Relaxed structures from a DFT study of Ti vacancy in Al3Ti (I4/mmm)

They can include metastable forms and reference structures, such as a clean host or a free molecule. Learned potentials proposed many of the starting structures, and made any amorphous part.

A periodic cell (Al81Ti26), relaxed in r2SCAN:
107
Lattice="-11.474 0 0 0 11.474 0 5.737 -5.737 -12.8422" pbc="T T T"
Al -3.826 -3.825 -12.814
Al 0.005 -3.825 -12.835
Al 3.818 -3.825 -12.835
Ti -5.734 -1.916 -12.83
Ti -1.917 -1.916 -12.83
Al -3.826 0.005 -12.835
Al -3.825 3.819 -12.835
Ti -5.734 5.74 -12.83
Ti -1.917 5.74 -12.831
Al -5.783 -3.825 -10.721
Al -1.868 -3.825 -10.722
Al 1.912 -3.825 -10.702
Al -3.826 -1.868 -10.72
Al 0.002 -1.904 -10.694
Al 3.822 -1.904 -10.694
Al -5.746 0.002 -10.694
Al -1.905 0.002 -10.694
Al 1.912 0.001 -10.699
Al -3.825 1.912 -10.702
Al 0 1.912 -10.699
Al 3.823 1.912 -10.699
Al -5.746 3.822 -10.694
Al -1.904 3.821 -10.694
Al 1.911 3.823 -10.699
Al -3.825 5.692 -10.721
Al 0.002 5.728 -10.694
Al 3.82 5.728 -10.694
Ti -7.647 -3.825 -8.562
Ti -0.004 -3.824 -8.562
Al -5.632 -2.019 -8.56
Al -2.02 -2.018 -8.561
Al 1.912 -1.917 -8.562
Ti -7.633 -0.016 -8.562
Ti -3.826 -0.003 -8.561
Ti -0.017 -0.017 -8.562
Al -5.734 1.913 -8.562
Al -1.917 1.911 -8.562
Al 1.912 1.912 -8.562
Ti -7.635 3.841 -8.562
Ti -3.824 3.828 -8.562
Ti -0.017 3.84 -8.562
Al 1.911 5.742 -8.561
Al -5.631 5.842 -8.563
Al -2.019 5.844 -8.563
Al -7.653 -1.904 -6.429
Al -3.825 -1.868 -6.402
Al 0.002 -1.904 -6.429
Al -5.746 0.003 -6.429
Al -1.905 0.002 -6.429
Al 1.912 0.001 -6.424
Al -7.651 1.912 -6.424
Al -3.825 1.912 -6.421
Al 0.001 1.911 -6.424
Al -5.747 3.822 -6.429
Al -1.904 3.821 -6.429
Al 1.911 3.823 -6.424
Al -7.653 5.728 -6.429
Al -3.825 5.691 -6.403
Al 0.002 5.728 -6.43
Al -5.783 7.648 -6.402
Al -1.867 7.649 -6.402
Al 1.912 7.649 -6.421
Ti -9.562 -1.908 -4.276
Ti -5.734 -1.917 -4.293
Ti -1.916 -1.917 -4.293
Al -7.648 -0.002 -4.282
Al -3.825 0.005 -4.288
Al -0.002 -0.002 -4.282
Ti -9.562 1.912 -4.275
Ti -5.742 1.911 -4.276
Ti -1.908 1.911 -4.276
Al -7.648 3.825 -4.282
Al -3.825 3.819 -4.288
Al -0.002 3.825 -4.282
Ti -9.562 5.731 -4.276
Ti -5.734 5.74 -4.293
Ti -1.916 5.74 -4.293
Al -7.656 7.649 -4.288
Al -3.825 7.649 -4.31
Al 0.005 7.649 -4.288
Al -9.562 0.001 -2.136
Al -5.735 0.002 -2.141
Al -1.916 0.002 -2.14
Al -7.651 1.912 -2.136
Al -3.825 1.912 -2.141
Al 0.001 1.911 -2.136
Al -9.563 3.822 -2.136
Al -5.735 3.821 -2.141
Al -1.916 3.821 -2.141
Al -7.653 5.739 -2.141
Al -3.825 5.738 -2.145
Al 0.002 5.739 -2.14
Al -9.562 7.649 -2.14
Al -5.736 7.648 -2.145
Al -1.914 7.649 -2.145
Al -7.653 9.558 -2.14
Al -3.826 9.559 -2.145
Al 0.002 9.559 -2.14
Ti -3.825 3.829 -0.005
Al -5.739 5.735 0.001
Al -1.911 5.735 0.001
Ti -7.646 7.649 -0.005
Ti -3.826 7.649 -0.006
Ti -0.005 7.649 -0.005
Al -5.739 9.562 0.001
Al -1.912 9.563 0.001
Ti -3.826 11.468 -0.005

A periodic cell (Al81Ti26), relaxed in r2SCAN:
107
Lattice="-11.474 0 0 0 11.474 0 5.737 -5.737 -12.8422" pbc="T T T"
Al -3.832 -3.821 -12.825
Ti -1.913 -1.926 -12.812
Al -3.822 3.814 -12.818
Al -0.002 3.818 -12.821
Ti -5.718 5.737 -12.814
Ti -1.917 5.745 -12.782
Ti 1.902 5.732 -12.825
Al -1.896 -3.788 -10.756
Al -5.801 -3.819 -10.723
Al 1.97 -3.824 -10.73
Al 3.815 -1.893 -10.698
Al -3.841 -1.843 -10.734
Al 0.036 -1.85 -10.737
Al -5.754 0.008 -10.705
Al -1.898 -0.004 -10.696
Al 1.927 0.015 -10.705
Al -3.822 1.896 -10.699
Al 0.005 1.902 -10.711
Al 3.82 1.911 -10.706
Al -5.746 3.802 -10.693
Al 1.919 3.811 -10.699
Al -3.841 5.7 -10.663
Al 0.018 5.695 -10.705
Al 3.817 5.709 -10.694
Al -1.91 3.805 -10.648
Al -3.848 -3.682 -8.562
Al -1.67 -2.071 -8.562
Al 1.811 -2.023 -8.563
Al -5.79 -1.883 -8.562
Ti -3.788 -0.069 -8.563
Ti 0.024 0.003 -8.563
Ti 3.791 -0.006 -8.563
Al -5.739 1.888 -8.563
Al -1.908 1.873 -8.563
Al 1.912 1.908 -8.563
Ti -3.825 3.784 -8.563
Ti 0.008 3.798 -8.563
Ti 3.789 3.829 -8.563
Al -5.743 5.712 -8.563
Ti -1.86 5.925 -8.563
Al 1.777 5.857 -8.563
Ti 3.822 7.636 -8.563
Al -1.91 3.805 -6.477
Al -3.841 5.7 -6.462
Al -7.659 -1.893 -6.427
Al -3.841 -1.843 -6.391
Al 0.036 -1.85 -6.388
Al -5.754 0.008 -6.42
Al -1.898 -0.004 -6.429
Al 1.927 0.015 -6.42
Al -7.654 1.911 -6.419
Al -3.822 1.896 -6.426
Al 0.005 1.902 -6.414
Al -5.746 3.802 -6.432
Al 1.919 3.811 -6.426
Al -7.657 5.709 -6.432
Al 0.018 5.695 -6.42
Al -5.801 7.655 -6.402
Al -1.896 7.686 -6.369
Al 1.971 7.65 -6.395
Ti -5.736 -1.91 -4.284
Ti -1.913 -1.926 -4.313
Ti 1.914 -1.913 -4.284
Al -7.651 -0.002 -4.261
Al -3.821 0.006 -4.266
Al 0.001 0.005 -4.277
Ti -9.555 1.911 -4.263
Ti -5.741 1.907 -4.271
Ti -1.911 1.913 -4.282
Al -7.646 3.828 -4.279
Al -3.822 3.814 -4.307
Al -0.002 3.818 -4.304
Ti -5.718 5.737 -4.311
Ti -1.917 5.745 -4.343
Ti 1.902 5.732 -4.3
Al -7.649 7.642 -4.274
Al 0.011 7.649 -4.283
Al -3.832 7.653 -4.3
Al -1.911 3.818 -2.155
Al -3.826 5.737 -2.157
Al 0.001 5.736 -2.155
Al -1.912 7.648 -2.155
Al -9.563 0 -2.126
Al -5.736 -0.001 -2.128
Al -1.91 0 -2.14
Al -7.649 1.911 -2.128
Al -3.825 1.91 -2.143
Al 0.003 1.911 -2.14
Al -9.564 3.819 -2.143
Al -5.732 3.818 -2.145
Al -7.647 5.737 -2.143
Al -9.562 7.647 -2.14
Al -5.734 7.648 -2.143
Al -7.648 9.555 -2.128
Al -3.827 9.556 -2.139
Al 0.005 9.555 -2.138
Al -5.726 1.912 0
Al -1.912 1.905 -0.009
Ti -11.473 3.827 0.001
Ti -3.823 3.824 0.001
Al -9.558 5.743 -0.017
Al -5.736 5.742 -0.006
Al -1.914 5.735 -0.022
Ti -3.818 7.648 -0.02
Ti -0.004 7.644 -0.011
Ti -7.648 7.65 -0.001
Al -1.909 9.565 -0.004

A periodic cell (Al81Ti26), relaxed in r2SCAN:
107
Lattice="-11.474 0 0 0 11.474 0 5.737 -5.737 -12.8422" pbc="T T T"
Al -3.834 -3.819 -12.836
Al 0.009 -3.819 -12.836
Ti -1.912 -1.923 -12.803
Ti -1.913 1.904 -12.836
Al -3.822 3.81 -12.818
Al -0.003 3.81 -12.818
Ti -5.72 5.735 -12.813
Ti -1.913 5.744 -12.769
Ti 1.895 5.735 -12.813
Al -1.912 -3.769 -10.752
Al -3.861 -1.827 -10.762
Al 0.037 -1.827 -10.762
Al -5.794 -3.815 -10.728
Al 1.969 -3.816 -10.728
Al 3.825 -1.896 -10.713
Al -5.764 0.018 -10.71
Al -1.913 -0.015 -10.674
Al 1.939 0.018 -10.71
Al -3.831 1.894 -10.704
Al 0.006 1.894 -10.704
Al 3.825 1.918 -10.71
Al -5.744 3.806 -10.695
Al 1.919 3.806 -10.695
Al -3.835 5.686 -10.684
Al 0.01 5.686 -10.684
Al 3.825 5.713 -10.692
Al -1.913 3.788 -10.65
Al -3.638 -3.498 -8.563
Al -0.186 -3.5 -8.563
Al -5.769 -1.91 -8.562
Al 1.944 -1.909 -8.563
Ti -3.848 -0.03 -8.563
Ti 0.023 -0.03 -8.563
Ti 3.825 0.009 -8.563
Al -1.913 1.834 -8.562
Al -5.748 1.904 -8.563
Al 1.923 1.905 -8.562
Ti -3.829 3.763 -8.563
Ti 0.003 3.764 -8.562
Ti 3.825 3.842 -8.563
Al -5.662 5.779 -8.563
Al 1.838 5.778 -8.562
Ti -1.913 5.868 -8.563
Ti 3.824 7.633 -8.563
Al -1.913 -0.015 -6.451
Al -1.913 3.788 -6.475
Al -7.65 -1.896 -6.412
Al -3.861 -1.827 -6.363
Al 0.037 -1.827 -6.363
Al -5.764 0.018 -6.415
Al 1.939 0.018 -6.415
Al -7.649 1.918 -6.416
Al -3.831 1.893 -6.421
Al 0.006 1.894 -6.421
Al -5.744 3.806 -6.43
Al 1.919 3.806 -6.43
Al -7.649 5.713 -6.433
Al -3.835 5.686 -6.441
Al 0.01 5.686 -6.441
Al -5.794 7.659 -6.397
Al -1.913 7.705 -6.373
Al 1.969 7.659 -6.397
Ti -1.913 5.745 -4.356
Ti -9.556 -1.91 -4.278
Ti -5.743 -1.91 -4.278
Ti -1.912 -1.923 -4.322
Al -7.65 -0.001 -4.254
Al -3.826 0.008 -4.261
Al 0.001 0.008 -4.261
Ti -9.552 1.909 -4.266
Ti -5.747 1.908 -4.266
Ti -1.912 1.904 -4.289
Al -7.65 3.831 -4.279
Al -3.822 3.81 -4.307
Al -0.003 3.81 -4.307
Ti -5.72 5.735 -4.312
Ti 1.895 5.735 -4.312
Al -7.649 7.639 -4.266
Al -3.834 7.655 -4.289
Al 0.009 7.655 -4.289
Al -1.913 3.818 -2.16
Al -3.822 5.737 -2.163
Al -0.003 5.737 -2.163
Al -1.912 7.65 -2.159
Al -9.559 0 -2.12
Al -5.74 0 -2.12
Al -1.912 -0.001 -2.138
Al -7.65 1.913 -2.123
Al -3.827 1.91 -2.14
Al 0.002 1.91 -2.14
Al -9.567 3.818 -2.146
Al -5.732 3.818 -2.146
Al -7.649 5.736 -2.145
Al -9.564 7.647 -2.143
Al -5.735 7.647 -2.143
Al -7.65 9.555 -2.123
Al -3.83 9.555 -2.137
Al 0.005 9.555 -2.137
Al -1.912 1.902 -0.017
Ti -3.819 3.827 -0.005
Ti -0.006 3.827 -0.005
Al -9.563 5.745 -0.022
Al -5.736 5.745 -0.022
Al -1.913 5.736 -0.029
Ti -3.815 7.646 -0.017
Ti -0.01 7.645 -0.018
Al -1.913 9.568 -0.004
